Relaxed structures: Pt(001) on YF3(010) (β-YF3 structure)

The metal film is strained to fit the substrate, and the learned potential PET-MAD placed it. DFT then relaxed the substrate's upper half and the film's two nearest planes, with the rest of the film rigid.

The substrate's slab alone (72 F and 24 Y atoms), relaxed in r2SCAN+rVV10:
96
Lattice="0 6.3644 0 -13.0405 0 0 0 0 31.8913" pbc="T T F"
F -9.301 1.011 5.5
F -4.954 1.011 5.5
F -0.607 1.011 5.5
F -10.264 4.194 5.5
F -5.917 4.194 5.5
F -1.57 4.194 5.5
F -11.323 0.136 6.714
F -6.976 0.136 6.714
F -2.629 0.136 6.714
F -12.589 3.318 6.714
F -8.242 3.318 6.714
F -3.895 3.318 6.714
Y -10.521 2.38 6.757
Y -6.174 2.38 6.757
Y -1.827 2.38 6.757
Y -9.043 5.563 6.757
Y -4.697 5.563 6.757
Y -0.35 5.563 6.757
F -9.253 1.054 8.074
F -4.906 1.054 8.074
F -0.559 1.054 8.074
F -10.311 4.236 8.074
F -5.964 4.236 8.074
F -1.617 4.236 8.074
F -11.397 2.139 8.891
F -7.05 2.139 8.891
F -2.703 2.139 8.891
F -12.514 5.321 8.892
F -8.167 5.321 8.892
F -3.82 5.321 8.892
Y -12.759 0.831 10.19
Y -8.412 0.831 10.19
Y -4.065 0.831 10.19
F -9.072 3.042 10.198
F -4.725 3.042 10.198
F -0.378 3.042 10.198
Y -11.15 4.013 10.191
Y -6.803 4.013 10.191
Y -2.457 4.013 10.191
F -10.491 6.225 10.198
F -6.144 6.225 10.198
F -1.797 6.225 10.198
F -11.381 2.126 11.468
F -7.034 2.126 11.468
F -2.687 2.126 11.468
F -12.527 5.308 11.468
F -8.18 5.308 11.468
F -3.833 5.308 11.468
F -9.207 1.056 12.332
F -4.861 1.056 12.332
F -0.514 1.056 12.332
F -10.353 4.239 12.332
F -6.007 4.239 12.332
F -1.66 4.239 12.332
F -11.245 0.137 13.6
F -6.898 0.137 13.6
F -2.551 0.137 13.6
Y -10.586 2.349 13.607
Y -6.239 2.349 13.607
Y -1.892 2.349 13.607
F -12.664 3.32 13.6
F -8.317 3.32 13.6
F -3.971 3.32 13.6
Y -8.977 5.531 13.607
Y -4.63 5.531 13.607
Y -0.283 5.531 13.607
F -9.223 1.04 14.906
F -4.876 1.04 14.906
F -0.53 1.04 14.906
F -10.34 4.222 14.906
F -5.994 4.222 14.906
F -1.647 4.222 14.906
F -11.426 2.123 15.72
F -7.08 2.123 15.72
F -2.733 2.123 15.72
F -12.485 5.306 15.72
F -8.138 5.306 15.72
F -3.791 5.306 15.72
Y -12.694 0.795 17.037
Y -8.347 0.795 17.037
Y -4 0.795 17.037
Y -11.218 3.978 17.036
Y -6.871 3.978 17.036
Y -2.524 3.978 17.036
F -9.149 3.04 17.08
F -4.803 3.04 17.08
F -0.456 3.04 17.08
F -10.415 6.222 17.08
F -6.068 6.222 17.08
F -1.721 6.222 17.08
F -11.474 2.165 18.293
F -7.128 2.165 18.293
F -2.781 2.165 18.293
F -12.437 5.347 18.293
F -8.09 5.347 18.293
F -3.743 5.347 18.293

The strained film alone (40 Pt atoms), relaxed in r2SCAN+rVV10:
40
Lattice="0 6.3644 0 -13.0405 0 0 0 0 31.8913" pbc="T T F"
Pt -11.253 0.719 20.832
Pt -4.733 0.719 20.832
Pt -8.645 1.992 20.832
Pt -2.125 1.992 20.832
Pt -12.557 3.264 20.832
Pt -6.037 3.264 20.832
Pt -9.949 4.537 20.832
Pt -3.429 4.537 20.832
Pt -7.341 5.81 20.832
Pt -0.821 5.81 20.832
Pt -9.296 0.083 22.619
Pt -2.776 0.083 22.619
Pt -6.688 1.356 22.619
Pt -0.168 1.356 22.619
Pt -10.6 2.629 22.619
Pt -4.08 2.629 22.619
Pt -7.992 3.901 22.619
Pt -1.472 3.901 22.619
Pt -11.905 5.174 22.619
Pt -5.384 5.174 22.619
Pt -11.251 0.721 24.416
Pt -4.731 0.721 24.416
Pt -8.643 1.994 24.416
Pt -2.122 1.994 24.416
Pt -12.555 3.267 24.416
Pt -6.035 3.267 24.416
Pt -9.947 4.539 24.416
Pt -3.427 4.539 24.416
Pt -7.339 5.812 24.416
Pt -0.818 5.812 24.416
Pt -9.295 0.084 26.379
Pt -2.774 0.084 26.379
Pt -6.687 1.357 26.379
Pt -0.166 1.357 26.379
Pt -10.599 2.63 26.379
Pt -4.079 2.63 26.379
Pt -7.991 3.903 26.379
Pt -1.47 3.903 26.379
Pt -11.903 5.176 26.379
Pt -5.383 5.176 26.379
